Relaxed structures from a DFT study of an adatom of Sb on free-standing monolayer PdSe2 (pentagonal)

They can include metastable forms and reference structures, such as a clean host or a free molecule. Learned potentials proposed many of the starting structures, and made any amorphous part.

A slab (Pd24SbSe48, charge +2, net moment 1 μB), relaxed in r2SCAN+rVV10:
73
Lattice="16.9274 11.692 0 -16.9274 11.692 0 0 0 18" pbc="T T F"
Se 14.101 10.19 7.588
Se 10.035 7.251 7.732
Se 2.823 4.341 7.766
Se 4.412 7.263 7.787
Se -14.103 10.169 7.834
Se 8.381 10.169 7.796
Se -12.473 13.082 7.802
Se -6.856 13.067 7.829
Se 10.031 13.129 7.812
Se -8.494 15.988 7.758
Se -2.826 15.964 7.848
Se -1.218 1.432 7.869
Se -2.826 4.32 7.926
Se -6.861 7.231 7.907
Se -1.242 7.242 7.893
Se -8.471 10.152 7.86
Se -2.835 10.158 7.899
Se 2.792 10.179 7.851
Se -1.206 13.074 7.898
Se 4.41 13.104 7.873
Se 2.803 16.019 7.94
Se 8.453 16.025 7.908
Se -1.147 18.878 7.876
Se 4.431 18.91 7.906
Pd 5.034 3.632 8.538
Pd 7.838 6.539 8.52
Pd 10.598 9.497 8.538
Pd -0.59 3.638 8.64
Pd 2.211 6.557 8.573
Pd -11.901 9.466 8.625
Pd -6.259 9.466 8.649
Pd 5.013 9.48 8.589
Pd -14.669 12.419 8.599
Pd -9.075 12.395 8.591
Pd -3.437 12.393 8.643
Pd 7.831 12.397 8.597
Pd -6.274 15.313 8.55
Pd -3.407 18.203 8.56
Pd -0.634 21.178 8.614
Pd -3.448 6.544 8.691
Pd -9.082 6.555 8.675
Pd -0.616 9.468 8.654
Pd 13.489 12.346 8.667
Pd 2.202 12.397 8.651
Pd -0.618 15.309 8.672
Pd 5.024 15.323 8.67
Pd 10.669 15.32 8.653
Pd 2.207 18.252 8.691
Se -4.115 20.439 9.072
Se 1.675 2.982 9.345
Se 5.629 5.862 9.294
Se 7.224 8.757 9.33
Se -9.68 14.637 9.321
Se -5.67 17.554 9.262
Se 0.05 0.076 9.367
Se -4.046 2.917 9.432
Se 0.012 5.866 9.389
Se -9.685 8.795 9.405
Se -4.047 8.783 9.432
Se 1.615 8.776 9.382
Se -11.288 11.709 9.359
Se -5.662 11.707 9.39
Se -0.007 11.691 9.429
Se 5.62 11.703 9.376
Se 11.18 11.727 9.35
Se -4.076 14.624 9.375
Se 1.593 14.615 9.448
Se 7.24 14.615 9.408
Se 1.619 20.507 9.396
Se -5.672 5.858 9.457
Se 0 17.533 9.464
Se 5.634 17.549 9.451
Sb 14.508 10.404 10.412

A slab (Pd24SbSe48, charge +2, net moment 1 μB), relaxed in r2SCAN+rVV10:
73
Lattice="16.9274 11.692 0 -16.9274 11.692 0 0 0 18" pbc="T T F"
Se -1.221 1.415 7.616
Se -6.885 7.287 7.573
Se -8.504 10.191 7.647
Se 8.398 15.999 7.588
Se -2.804 4.383 7.732
Se -6.87 13.131 7.746
Se 10.082 13.052 7.72
Se 8.469 10.128 7.821
Se -2.8 10.191 7.818
Se 4.4 13.062 7.792
Se -8.48 16.029 7.795
Se 2.771 15.981 7.841
Se 4.374 18.925 7.822
Se 2.74 4.296 7.932
Se -1.191 7.244 7.884
Se 4.374 7.219 7.874
Se 10.088 7.263 7.905
Se 2.789 10.133 7.86
Se -12.614 13.044 7.884
Se -1.198 13.108 7.885
Se -2.788 16.077 7.978
Se -14.203 10.126 8.11
Se -1.147 19.007 8.214
Se 14.267 10.157 8.26
Pd -9.082 6.55 8.375
Pd -6.285 9.494 8.409
Pd 10.616 15.345 8.355
Pd -3.455 6.576 8.505
Pd -9.095 12.402 8.473
Pd 7.862 12.38 8.501
Pd 5.023 15.299 8.505
Pd -0.61 3.64 8.619
Pd 4.985 3.593 8.593
Pd 7.847 6.549 8.598
Pd -11.908 9.451 8.582
Pd -0.61 9.477 8.649
Pd 5.022 9.454 8.588
Pd -3.438 12.41 8.574
Pd 2.205 12.369 8.617
Pd 13.492 12.431 8.636
Pd -6.266 15.333 8.578
Pd 2.174 6.54 8.696
Pd 10.683 9.493 8.666
Pd -0.596 15.313 8.727
Pd 2.227 18.182 8.724
Pd -3.41 18.27 8.807
Pd -14.717 12.361 8.939
Se -5.729 5.895 9.113
Se -4.14 3.039 9.181
Se -9.646 8.771 9.19
Se -4.097 8.796 9.247
Se -5.687 11.703 9.233
Se 7.27 14.638 9.197
Se 5.673 17.524 9.232
Pd -0.499 21.133 9.226
Se 5.632 5.82 9.336
Se -11.277 11.679 9.312
Se 5.652 11.697 9.286
Se -9.698 14.611 9.282
Se 1.608 8.787 9.432
Se 7.241 8.778 9.361
Se -0.014 11.705 9.413
Se 11.237 11.763 9.383
Se -4.066 14.619 9.364
Se 1.642 14.587 9.406
Se -5.667 17.541 9.422
Se -0.053 5.872 9.482
Se 1.634 2.957 9.564
Se 0.049 17.484 9.604
Se -4.094 20.477 9.583
Se 1.757 20.337 9.713
Sb -1.38 1.518 10.179
Se -16.483 11.414 10.427

A slab (Pd24SbSe48, net moment 1 μB), relaxed in r2SCAN+rVV10:
73
Lattice="16.9274 11.692 0 -16.9274 11.692 0 0 0 18" pbc="T T F"
Se -6.894 7.282 7.581
Se 8.4 16.003 7.591
Se -1.227 1.38 7.749
Se -2.831 4.354 7.71
Se -8.503 10.195 7.673
Se -2.821 10.187 7.732
Se -6.876 13.123 7.749
Se 4.411 13.067 7.73
Se 10.071 13.053 7.724
Se -1.214 7.248 7.778
Se 4.405 7.217 7.821
Se 2.807 10.137 7.768
Se 8.478 10.134 7.809
Se -1.22 13.113 7.79
Se -8.475 16.025 7.822
Se 2.786 15.989 7.761
Se 4.383 18.936 7.795
Se 2.781 4.288 7.9
Se 10.091 7.254 7.888
Se -12.618 13.063 7.896
Se -2.805 16.074 7.908
Se -14.192 10.127 8.1
Se -1.166 19.009 8.127
Se 14.271 10.179 8.214
Pd -9.088 6.547 8.38
Pd -6.281 9.492 8.405
Pd 10.612 15.341 8.364
Pd -3.461 6.57 8.452
Pd -0.623 9.48 8.532
Pd 5.024 9.457 8.543
Pd -9.092 12.402 8.502
Pd -3.441 12.406 8.514
Pd 2.206 12.371 8.519
Pd 7.85 12.383 8.481
Pd 5.021 15.301 8.468
Pd -0.657 3.646 8.577
Pd 5.002 3.603 8.611
Pd 2.19 6.541 8.596
Pd 7.852 6.551 8.596
Pd -11.906 9.451 8.591
Pd 10.689 9.488 8.647
Pd -6.259 15.328 8.575
Pd -0.604 15.311 8.627
Pd 13.479 12.432 8.688
Pd 2.229 18.178 8.662
Pd -3.411 18.269 8.759
Pd -14.719 12.349 8.95
Se -5.714 5.887 9.109
Se -4.143 3.033 9.204
Se -9.652 8.763 9.202
Se -4.082 8.794 9.205
Se -5.669 11.696 9.23
Se 7.253 14.632 9.179
Se 5.664 17.524 9.226
Pd -0.497 21.117 9.161
Se 5.634 5.839 9.334
Se -0.041 5.875 9.348
Se 1.588 8.785 9.313
Se 7.233 8.782 9.335
Se -11.281 11.686 9.323
Se -0.013 11.701 9.293
Se 5.636 11.702 9.257
Se -9.69 14.609 9.318
Se -4.051 14.612 9.332
Se 1.631 14.589 9.31
Se 11.233 11.75 9.376
Se -5.654 17.536 9.406
Se 1.547 2.952 9.499
Se 0.042 17.476 9.502
Se -4.075 20.48 9.548
Se 1.744 20.315 9.675
Sb -1.341 1.478 10.37
Se 0.467 23.044 10.419

A slab (Pd24SbSe48, net moment 1 μB), relaxed in r2SCAN+rVV10:
73
Lattice="16.9274 11.692 0 -16.9274 11.692 0 0 0 18" pbc="T T F"
Se -3.009 4.45 7.371
Se -1.125 1.377 7.529
Se -6.951 7.3 7.719
Se -1.238 7.311 7.703
Se -2.857 10.237 7.787
Se 10.06 13.056 7.84
Se 8.371 16.002 7.79
Se -8.537 10.202 7.92
Se -1.219 13.14 7.935
Pd -0.703 3.787 8.028
Se 2.815 10.115 7.973
Se 8.473 10.125 8.024
Se -6.898 13.142 7.957
Se 4.409 13.064 7.96
Se 2.795 16.001 8.033
Se 10.062 7.268 8.119
Se -8.499 16.033 8.079
Se -2.801 16.09 8.089
Se 4.385 18.937 8.111
Se 4.342 7.148 8.175
Pd -3.501 6.612 8.345
Se 14.338 10.194 8.296
Se -12.587 13.015 8.323
Se -1.132 19.009 8.328
Se -14.175 10.125 8.429
Pd 10.623 15.343 8.437
Se 2.607 4.109 8.52
Pd -9.098 6.541 8.61
Pd -6.292 9.5 8.552
Pd -0.664 9.499 8.565
Pd -3.446 12.43 8.646
Pd 13.592 12.476 8.592
Pd 2.196 12.355 8.717
Pd 7.863 12.374 8.683
Pd 5.025 15.291 8.726
Pd 5.008 9.426 8.792
Pd 10.718 9.515 8.796
Pd -9.081 12.402 8.785
Pd -6.263 15.344 8.785
Pd -0.606 15.317 8.823
Pd 2.093 6.477 8.883
Pd 7.836 6.552 8.87
Pd -11.888 9.436 8.931
Pd -3.396 18.293 8.921
Se -4.028 3.079 9.03
Pd 4.975 3.565 9.003
Pd 2.226 18.18 8.962
Se -5.685 5.892 9.157
Se -0.217 5.831 9.28
Se -4.065 8.793 9.254
Pd -0.498 21.141 9.344
Se 1.491 8.754 9.429
Se -5.656 11.695 9.389
Se -0.045 11.689 9.424
Se 11.37 11.8 9.406
Pd -14.621 12.277 9.449
Se 7.271 14.618 9.4
Se -9.621 8.745 9.479
Se 5.646 11.682 9.462
Se -4.047 14.625 9.51
Se 1.612 14.565 9.526
Se 5.678 17.503 9.509
Se 7.232 8.79 9.582
Se -9.676 14.614 9.6
Se -5.631 17.557 9.599
Se 5.629 5.82 9.672
Se -11.211 11.648 9.704
Se 0.022 17.472 9.745
Se -4.032 20.529 9.657
Sb -0.851 2.009 10.027
Se 1.713 20.32 9.97
Se 1.834 2.788 10.395
Se 0.317 23.096 10.629

A slab (Pd24SbSe48, charge +1), relaxed in r2SCAN+rVV10:
73
Lattice="16.9274 11.692 0 -16.9274 11.692 0 0 0 18" pbc="T T F"
Se -1.225 1.415 7.584
Se -6.897 7.289 7.584
Se 8.392 16.002 7.609
Se -2.8 4.388 7.722
Se -8.501 10.195 7.68
Se 10.075 13.054 7.718
Se 8.466 10.127 7.823
Se -2.797 10.187 7.825
Se -6.869 13.12 7.755
Se 4.395 13.069 7.799
Se -8.475 16.03 7.801
Se 4.378 18.926 7.838
Se 2.739 4.299 7.937
Se 4.367 7.224 7.883
Se -1.197 7.252 7.895
Se 10.086 7.259 7.902
Se 2.788 10.138 7.868
Se -12.61 13.043 7.898
Se -1.206 13.11 7.898
Se 2.777 15.989 7.858
Se -2.791 16.066 7.97
Se -14.198 10.129 8.116
Se 14.264 10.156 8.233
Se -1.145 19 8.203
Pd -9.088 6.55 8.395
Pd -6.283 9.493 8.426
Pd 10.615 15.347 8.354
Pd -3.458 6.576 8.506
Pd -9.093 12.405 8.497
Pd 7.859 12.378 8.503
Pd 5.022 15.303 8.53
Pd -0.611 3.639 8.609
Pd 4.983 3.595 8.601
Pd 7.846 6.55 8.597
Pd -11.909 9.452 8.61
Pd 5.019 9.458 8.598
Pd -3.441 12.407 8.586
Pd 2.203 12.373 8.629
Pd 13.488 12.43 8.607
Pd -6.266 15.329 8.582
Pd 2.172 6.541 8.706
Pd -0.611 9.479 8.664
Pd 10.682 9.492 8.659
Pd -0.599 15.313 8.732
Pd 2.23 18.187 8.742
Pd -3.408 18.267 8.797
Pd -14.71 12.363 8.952
Se -5.73 5.894 9.117
Se -4.139 3.039 9.167
Se -9.652 8.767 9.213
Se 7.265 14.63 9.211
Pd -0.503 21.133 9.2
Se 5.633 5.824 9.344
Se -4.097 8.793 9.263
Se -11.272 11.685 9.339
Se -5.685 11.7 9.262
Se 5.651 11.701 9.298
Se -9.7 14.616 9.287
Se 5.673 17.53 9.27
Se 1.607 8.791 9.448
Se 7.236 8.776 9.362
Se -0.013 11.708 9.42
Se 11.241 11.761 9.373
Se -4.07 14.616 9.379
Se 1.637 14.594 9.424
Se -5.661 17.537 9.419
Se -0.055 5.867 9.481
Se 1.629 2.958 9.569
Se 0.05 17.483 9.602
Se -4.091 20.476 9.566
Se 1.746 20.345 9.721
Sb -1.383 1.512 10.145
Se -16.493 11.411 10.416

A slab (Pd24SbSe48, charge +1, net moment 2 μB), relaxed in r2SCAN+rVV10:
73
Lattice="16.9274 11.692 0 -16.9274 11.692 0 0 0 18" pbc="T T F"
Se -6.888 7.282 7.551
Se -8.504 10.198 7.627
Se 8.407 15.999 7.563
Se -2.837 4.352 7.732
Se -2.819 10.195 7.716
Se -6.879 13.13 7.729
Se 4.409 13.063 7.691
Se 10.075 13.06 7.709
Se 2.775 15.988 7.727
Se 4.378 18.929 7.737
Se -1.215 1.412 7.793
Se -1.212 7.247 7.782
Se 4.395 7.215 7.815
Se 2.802 10.136 7.751
Se 8.477 10.127 7.794
Se -1.221 13.118 7.779
Se -8.478 16.029 7.802
Se 2.773 4.299 7.913
Se 10.089 7.253 7.9
Se -12.619 13.061 7.863
Se -2.813 16.081 7.917
Se -14.207 10.136 8.078
Se -1.173 19.012 8.158
Pd -9.089 6.548 8.337
Se 14.258 10.174 8.28
Pd -6.285 9.495 8.373
Pd 5.015 15.301 8.424
Pd 10.611 15.342 8.365
Pd -3.46 6.574 8.46
Pd -11.915 9.451 8.53
Pd -0.623 9.484 8.521
Pd 5.021 9.459 8.524
Pd -9.098 12.403 8.467
Pd -3.444 12.411 8.503
Pd 2.206 12.371 8.496
Pd 7.851 12.382 8.455
Pd 5 3.601 8.586
Pd -0.657 3.655 8.62
Pd 2.181 6.549 8.606
Pd 7.846 6.552 8.589
Pd -6.263 15.329 8.565
Pd -0.607 15.314 8.624
Pd 2.227 18.179 8.627
Pd 10.683 9.486 8.655
Pd 13.506 12.438 8.765
Pd -3.419 18.27 8.784
Pd -14.736 12.36 8.918
Se -5.725 5.898 9.095
Se -9.66 8.764 9.147
Se 7.246 14.633 9.144
Se -4.15 3.046 9.237
Se -4.085 8.805 9.181
Se -5.679 11.698 9.202
Se 5.633 11.706 9.226
Se 5.657 17.526 9.173
Pd -0.504 21.121 9.191
Se 5.627 5.835 9.321
Se 1.592 8.797 9.309
Se 7.23 8.785 9.327
Se -11.288 11.678 9.282
Se -0.013 11.708 9.281
Se -9.69 14.608 9.294
Se -4.056 14.613 9.333
Se 1.634 14.589 9.283
Se -0.053 5.895 9.378
Se 11.229 11.752 9.354
Se -5.666 17.53 9.417
Se 1.567 2.959 9.494
Se 0.053 17.475 9.506
Se 1.756 20.314 9.645
Se -4.096 20.472 9.595
Sb -1.383 1.515 10.449
Se 0.434 23.082 10.379

A slab (Pd24SbSe48, charge +1), relaxed in HSE06:
73
Lattice="17.0428 11.6918 0 -17.0428 11.6918 0 0 0 17" pbc="T T F"
Se -1.278 1.418 7.092
Se -2.823 4.383 7.246
Se -6.958 7.28 7.189
Se 8.462 16 7.221
Se -8.55 10.183 7.284
Se -6.931 13.109 7.329
Se 10.122 13.06 7.294
Se 4.398 7.22 7.419
Se -1.23 7.252 7.394
Se 10.137 7.255 7.448
Se 2.826 10.139 7.396
Se 8.527 10.127 7.383
Se -2.821 10.185 7.357
Se -1.23 13.104 7.421
Se 4.424 13.069 7.364
Se -8.529 16.019 7.365
Se 2.818 15.988 7.42
Se 4.415 18.92 7.439
Se 2.782 4.291 7.467
Se -12.688 13.032 7.469
Se -2.812 16.056 7.499
Se -14.263 10.123 7.687
Se -1.168 18.992 7.722
Se 14.345 10.145 7.759
Pd 10.692 15.346 7.925
Pd -9.15 6.547 7.99
Pd -3.483 6.576 8.024
Pd -6.322 9.49 7.993
Pd -0.627 3.641 8.084
Pd 5.023 3.594 8.138
Pd 7.896 6.547 8.131
Pd -0.62 9.478 8.149
Pd 5.053 9.456 8.125
Pd -9.154 12.402 8.067
Pd -3.465 12.406 8.107
Pd 2.217 12.372 8.142
Pd 7.905 12.377 8.057
Pd 13.568 12.421 8.104
Pd -6.31 15.326 8.116
Pd 5.058 15.3 8.094
Pd 2.189 6.539 8.195
Pd -11.982 9.449 8.19
Pd 10.748 9.488 8.187
Pd -0.609 15.31 8.234
Pd 2.244 18.186 8.28
Pd -3.435 18.263 8.305
Pd -14.801 12.358 8.491
Se -4.152 3.024 8.667
Se -5.742 5.892 8.665
Pd -0.518 21.125 8.706
Se -9.725 8.769 8.784
Se -4.117 8.795 8.774
Se -5.704 11.704 8.789
Se 5.691 11.697 8.823
Se -9.775 14.623 8.822
Se 7.299 14.623 8.766
Se 5.719 17.525 8.834
Se 5.675 5.829 8.852
Se -0.051 5.868 8.922
Se 1.601 8.789 8.911
Se 7.274 8.775 8.874
Se -11.34 11.69 8.888
Se -0.008 11.704 8.894
Se 11.333 11.759 8.878
Se -4.102 14.621 8.88
Se 1.624 14.593 8.918
Se -5.688 17.541 8.919
Se 1.61 2.968 9.048
Se 0.048 17.484 9.086
Se -4.129 20.472 9.062
Se 1.727 20.349 9.231
Sb -1.367 1.486 9.629
Se -16.605 11.4 9.908

A slab (Pd24SbSe48, charge -1), relaxed in r2SCAN+rVV10:
73
Lattice="16.9274 11.692 0 -16.9274 11.692 0 0 0 18" pbc="T T F"
Se -6.907 7.277 7.405
Se 8.424 16.001 7.448
Se -2.786 4.322 7.465
Se -1.191 7.227 7.5
Se -8.526 10.212 7.547
Se -2.834 10.192 7.459
Se 2.835 10.151 7.464
Se 4.44 13.084 7.506
Se 2.851 4.31 7.619
Se 4.459 7.221 7.576
Se 10.093 13.033 7.627
Se -1.238 13.128 7.555
Se 2.789 16.008 7.577
Se 8.499 10.129 7.723
Se -6.918 13.135 7.651
Se 4.362 18.959 7.689
Se 10.097 7.248 7.844
Se -8.494 16.012 7.789
Se -2.825 16.085 7.806
Se -1.191 1.282 7.864
Se -12.782 13.111 7.954
Se -14.23 10.14 8.139
Se -1.182 19.008 8.101
Pd -9.088 6.546 8.229
Pd -3.431 6.555 8.189
Pd -6.286 9.485 8.218
Pd -0.621 9.476 8.22
Pd 2.222 12.373 8.238
Pd 10.643 15.332 8.209
Pd 2.236 6.555 8.274
Pd 5.025 9.467 8.323
Se 14.284 10.159 8.289
Pd -3.444 12.396 8.303
Pd 7.854 12.385 8.35
Pd 5.023 15.311 8.281
Pd -0.63 3.634 8.405
Pd -9.131 12.409 8.413
Pd 4.987 3.632 8.533
Pd 7.846 6.553 8.515
Pd -11.929 9.46 8.516
Pd -6.267 15.316 8.505
Pd -0.61 15.299 8.452
Pd 10.687 9.481 8.611
Pd 13.466 12.408 8.625
Pd 2.224 18.161 8.557
Pd -3.424 18.253 8.727
Se -5.67 5.882 8.896
Se -4.059 8.777 8.939
Se -4.083 3.033 9.014
Se 1.594 8.789 8.986
Se 0.006 11.681 8.994
Se 7.246 14.634 9.016
Se 0.038 5.876 9.059
Se -9.659 8.759 9.062
Se -5.657 11.674 9.056
Se 5.619 11.715 9.066
Pd -14.784 12.288 9.132
Se 1.634 14.563 9.083
Se 5.665 17.52 9.075
Se 5.597 5.875 9.186
Se 7.193 8.785 9.209
Se -11.318 11.699 9.247
Se -4.045 14.576 9.2
Pd -0.504 21.059 9.231
Se 11.227 11.758 9.317
Se -9.727 14.599 9.284
Se 0.047 17.426 9.397
Se -5.666 17.513 9.36
Se -4.106 20.447 9.561
Se 1.756 20.25 9.667
Se 1.29 2.826 9.828
Sb -1.004 1.64 10.45
Se 0.457 22.891 10.595

A slab (Pd24SbSe48, charge -1, net moment 2 μB), relaxed in r2SCAN+rVV10:
73
Lattice="16.9274 11.692 0 -16.9274 11.692 0 0 0 18" pbc="T T F"
Se -2.813 4.381 7.546
Se -6.924 7.302 7.522
Se 8.379 15.997 7.575
Se -1.256 1.39 7.731
Se -1.174 7.261 7.725
Se -8.518 10.21 7.693
Se -2.808 10.211 7.704
Se 2.817 10.143 7.809
Se 10.077 13.023 7.797
Se -6.876 13.143 7.804
Se -1.213 13.135 7.842
Se 4.41 13.068 7.785
Se 2.773 15.998 7.831
Se 4.416 7.217 7.889
Se 8.493 10.124 7.921
Se -8.472 16.033 7.938
Se 4.36 18.937 7.872
Se 2.787 4.287 7.952
Se 10.097 7.254 8.031
Se -12.617 13.066 7.958
Se -2.802 16.086 8.031
Se -14.207 10.11 8.198
Pd -3.437 6.588 8.33
Se 14.316 10.148 8.328
Pd 10.607 15.343 8.309
Se -1.178 19 8.26
Pd -9.093 6.546 8.371
Pd -6.285 9.496 8.375
Pd -0.663 3.661 8.535
Pd -0.62 9.487 8.519
Pd -3.435 12.406 8.542
Pd 7.846 12.385 8.548
Pd 5.016 15.305 8.513
Pd 2.191 6.542 8.628
Pd 5.022 9.46 8.614
Pd -9.089 12.409 8.56
Pd 2.206 12.372 8.568
Pd 5.002 3.605 8.686
Pd 7.85 6.553 8.714
Pd -11.909 9.452 8.653
Pd -6.255 15.327 8.679
Pd -0.598 15.312 8.729
Pd 10.695 9.49 8.783
Pd 13.47 12.408 8.75
Pd 2.222 18.173 8.773
Pd -3.418 18.263 8.909
Se -5.68 5.885 8.99
Pd -14.715 12.357 9.013
Se -4.117 3.093 9.097
Se -4.076 8.784 9.135
Se -9.642 8.756 9.219
Se -5.662 11.678 9.24
Se 7.257 14.646 9.198
Se -0.061 5.894 9.344
Se 1.572 8.78 9.331
Se -0.015 11.695 9.325
Se 5.629 11.708 9.323
Se 5.679 17.523 9.266
Pd -0.475 21.086 9.292
Se 5.622 5.838 9.42
Se 7.221 8.786 9.437
Se -11.278 11.685 9.375
Se -9.697 14.604 9.412
Se -4.049 14.592 9.419
Se 1.639 14.58 9.38
Se 1.506 2.943 9.52
Se 11.216 11.765 9.502
Se -5.658 17.525 9.548
Se 0.046 17.466 9.633
Se -4.059 20.488 9.679
Se 1.777 20.307 9.815
Sb -1.377 1.519 10.354
Se -16.498 11.395 10.478

A slab (Pd24SbSe48, charge -2, net moment 1 μB), relaxed in r2SCAN+rVV10:
73
Lattice="16.9274 11.692 0 -16.9274 11.692 0 0 0 18" pbc="T T F"
Se -1.165 7.229 7.346
Se -6.935 7.29 7.297
Se -2.755 4.311 7.361
Se 2.875 4.314 7.443
Se -2.82 10.218 7.35
Se 2.843 10.167 7.354
Se 4.439 13.11 7.449
Se 8.408 16.006 7.383
Se 4.477 7.232 7.462
Se -8.551 10.232 7.5
Se -1.234 13.163 7.514
Se 10.113 13.022 7.645
Se -6.931 13.153 7.609
Se 2.773 16.037 7.579
Se 8.524 10.132 7.723
Se 4.33 18.97 7.715
Se -1.179 1.255 7.825
Se -8.5 16.025 7.784
Se 10.106 7.253 7.902
Se -2.817 16.115 7.879
Pd -3.405 6.559 8.03
Se -12.838 13.119 7.958
Pd 2.247 6.554 8.128
Pd -6.296 9.493 8.114
Pd -0.612 9.475 8.096
Pd 10.638 15.349 8.14
Pd -9.103 6.554 8.163
Pd 5.023 9.477 8.232
Se -14.263 10.134 8.25
Pd -3.441 12.402 8.24
Pd 2.225 12.377 8.166
Pd 5.015 15.327 8.25
Pd -0.623 3.625 8.336
Pd 7.853 12.396 8.32
Se -1.192 19.013 8.255
Pd -9.148 12.431 8.374
Pd 4.967 3.642 8.469
Pd 7.833 6.562 8.5
Pd -11.943 9.472 8.533
Pd -6.282 15.316 8.51
Pd -0.604 15.301 8.489
Se 14.315 10.159 8.567
Pd 2.223 18.161 8.637
Pd 10.683 9.485 8.682
Pd 13.472 12.428 8.708
Se -5.648 5.905 8.761
Se -4.055 8.775 8.784
Se -4.081 3.083 8.939
Se 0.054 5.877 8.917
Se 1.605 8.782 8.859
Se 0.011 11.67 8.906
Pd -3.442 18.244 8.853
Se -9.658 8.764 9.019
Se -5.658 11.667 8.974
Se 5.607 11.72 9
Se 7.243 14.647 8.963
Se 5.566 5.891 9.106
Se 1.649 14.547 9.067
Se 5.672 17.527 9.058
Se 7.169 8.796 9.171
Se -11.328 11.719 9.22
Pd -14.798 12.307 9.21
Se -4.062 14.555 9.192
Se -9.759 14.613 9.26
Se 11.211 11.778 9.378
Se -5.693 17.492 9.426
Pd -0.474 21.022 9.434
Se 0.06 17.401 9.493
Se -4.158 20.417 9.716
Se 1.821 20.228 9.823
Se 1.246 2.846 9.861
Sb -1.046 1.659 10.412
Se 0.445 22.941 10.703

A slab (Pd24SbSe48, charge -2, net moment 1 μB), relaxed in r2SCAN+rVV10:
73
Lattice="16.9274 11.692 0 -16.9274 11.692 0 0 0 18" pbc="T T F"
Se -2.752 4.301 7.346
Se -1.163 7.219 7.338
Se -6.934 7.279 7.308
Se 2.884 4.301 7.434
Se -2.818 10.209 7.357
Se 2.849 10.158 7.356
Se 8.405 15.996 7.394
Se 4.484 7.221 7.462
Se -8.548 10.219 7.519
Se 4.444 13.099 7.462
Se -1.231 13.151 7.526
Se 10.111 13.011 7.642
Se -6.928 13.139 7.627
Se 2.778 16.025 7.593
Se 8.525 10.121 7.729
Se 4.337 18.957 7.729
Se -1.175 1.241 7.806
Se -8.496 16.011 7.796
Se 10.109 7.24 7.906
Se -2.813 16.1 7.889
Pd -3.402 6.546 8.025
Se -12.831 13.106 7.958
Pd 2.252 6.54 8.119
Pd -6.292 9.48 8.127
Pd -0.608 9.462 8.095
Pd 10.64 15.337 8.138
Pd -9.101 6.543 8.18
Pd 5.027 9.465 8.237
Pd 2.229 12.365 8.175
Pd -0.619 3.612 8.321
Se -14.257 10.122 8.252
Pd -3.438 12.39 8.253
Pd 7.855 12.383 8.329
Pd 5.019 15.315 8.266
Se -1.186 18.997 8.254
Pd -9.145 12.419 8.39
Pd 4.971 3.63 8.471
Pd 7.837 6.549 8.507
Pd -11.938 9.46 8.545
Se 14.319 10.144 8.546
Pd -6.278 15.304 8.525
Pd -0.6 15.288 8.501
Pd 2.227 18.15 8.647
Pd 10.687 9.473 8.68
Pd 13.478 12.413 8.686
Se -5.642 5.891 8.764
Se -4.05 8.76 8.788
Se -4.075 3.067 8.922
Se 0.058 5.863 8.904
Se 1.608 8.766 8.854
Se 0.015 11.655 8.912
Pd -3.437 18.232 8.854
Se -9.655 8.752 9.038
Se -5.653 11.653 8.989
Se 5.61 11.707 9.011
Se 7.248 14.634 8.977
Se 5.568 5.879 9.109
Se 1.652 14.533 9.08
Se 5.675 17.515 9.077
Se 7.172 8.783 9.177
Se -11.327 11.708 9.231
Pd -14.795 12.297 9.205
Se -4.058 14.543 9.207
Se -9.757 14.602 9.272
Se 11.219 11.767 9.369
Se -5.687 17.483 9.433
Pd -0.471 21.013 9.423
Se 0.062 17.391 9.501
Se -4.15 20.41 9.708
Se 1.25 2.836 9.85
Se 1.822 20.219 9.827
Sb -1.047 1.656 10.393
Se 0.441 22.936 10.692

A slab (Pd24SbSe48, charge -2, net moment 1 μB), relaxed in r2SCAN+rVV10:
73
Lattice="16.9274 11.692 0 -16.9274 11.692 0 0 0 18" pbc="T T F"
Se 4.413 7.202 7.223
Se 2.802 10.183 7.166
Se 4.433 13.131 7.247
Se 8.462 16.039 7.343
Se -2.71 4.348 7.411
Se -6.893 7.284 7.431
Se 8.542 10.145 7.382
Se -2.843 10.186 7.422
Se -1.256 13.12 7.424
Se 10.145 13.067 7.382
Se -1.174 7.23 7.476
Se 2.787 16.056 7.496
Se 2.58 4.219 7.566
Se 10.088 7.232 7.569
Se -8.549 10.199 7.606
Se -6.963 13.109 7.594
Se -8.541 15.972 7.612
Se -0.952 1.285 7.663
Se -2.816 16.072 7.656
Se 4.334 18.988 7.766
Pd 5.015 9.467 7.934
Pd 2.235 12.394 8.013
Se -1.139 18.989 8
Pd -0.386 3.695 8.054
Pd 2.222 6.585 8.079
Pd -0.605 9.49 8.124
Se 14.421 10.181 8.086
Pd 7.894 12.383 8.062
Pd 5.03 15.313 8.129
Pd 10.692 15.325 8.077
Pd -9.081 6.542 8.22
Pd 7.82 6.542 8.216
Pd -3.411 6.555 8.159
Pd -6.288 9.491 8.236
Pd -3.454 12.403 8.219
Se -12.924 13.052 8.234
Pd 10.724 9.481 8.28
Se -14.275 10.123 8.333
Pd -0.611 15.281 8.332
Pd -9.172 12.411 8.411
Pd 13.617 12.424 8.374
Pd -6.301 15.316 8.356
Pd 4.828 3.614 8.475
Pd -3.415 18.254 8.517
Pd -11.947 9.452 8.643
Pd 2.207 18.147 8.602
Se 5.641 11.693 8.718
Se 1.652 8.824 8.772
Se 7.181 8.795 8.82
Se 0.043 11.699 8.839
Se 7.261 14.596 8.816
Se -4.016 2.995 8.854
Se -5.634 5.852 8.872
Se 5.539 5.911 8.876
Se -4.05 8.78 8.92
Se 1.643 14.547 8.94
Se 0.122 5.874 8.986
Se -5.658 11.697 9.017
Se 11.344 11.74 8.976
Se 5.677 17.476 9.038
Se -9.662 8.731 9.118
Se -9.826 14.645 9.145
Se -4.07 14.6 9.061
Se -5.681 17.541 9.124
Pd -0.509 21.031 9.22
Se 0.005 17.385 9.341
Se -4.082 20.475 9.263
Se -11.295 11.687 9.369
Pd -14.755 12.153 9.581
Se 1.707 20.185 9.802
Sb -0.757 1.915 10.231
Se 0.213 22.847 10.719
Se 1.644 2.488 10.834
